Relaxed crystal structures

Mg3CuAu4 (P4/mmm), relaxed in r2SCAN:
{"group": "P4/mmm", "cell": {"a": 3.242, "c": 12.693}, "sites": [["Mg", "1a", 0, 0, 0], ["Mg", "2g", 0, 0, 0.2621], ["Cu", "1b", 0, 0, 0.5], ["Au", "2h", 0.5, 0.5, 0.1311], ["Au", "2h", 0.5, 0.5, 0.3866]]}

MgCu2Ga3 (P4mm), relaxed in r2SCAN:
{"group": "P4mm", "cell": {"a": 3.988, "c": 5.994}, "sites": [["Mg", "1a", 0, 0, 0.3], ["Cu", "2c", 0.5, 0, -0.0059], ["Ga", "1a", 0, 0, 0.7405], ["Ga", "1b", 0.5, 0.5, 0.2538], ["Ga", "1b", 0.5, 0.5, 0.6911]]}

Cu5Au6 (I4/mmm), relaxed in r2SCAN:
{"group": "I4/mmm", "cell": {"a": 2.84, "c": 40.453}, "sites": [["Cu", "2a", 0, 0, 0], ["Cu", "4e", 0, 0, 0.0891], ["Cu", "4e", 0, 0, 0.1783], ["Au", "4e", 0, 0, 0.4555], ["Au", "4e", 0, 0, 0.3663], ["Au", "4e", 0, 0, 0.2774]]}

Cu5Au6 (Immm), relaxed in LDA:
{"group": "Immm", "cell": {"a": 3.939, "b": 6.877, "c": 11.766}, "sites": [["Cu", "2a", 0, 0, 0], ["Cu", "4i", 0, 0, 0.322], ["Cu", "4j", 0.5, 0, 0.1577], ["Au", "4h", 0, 0.2236, 0.5], ["Au", "8l", 0, 0.2611, 0.163]]}
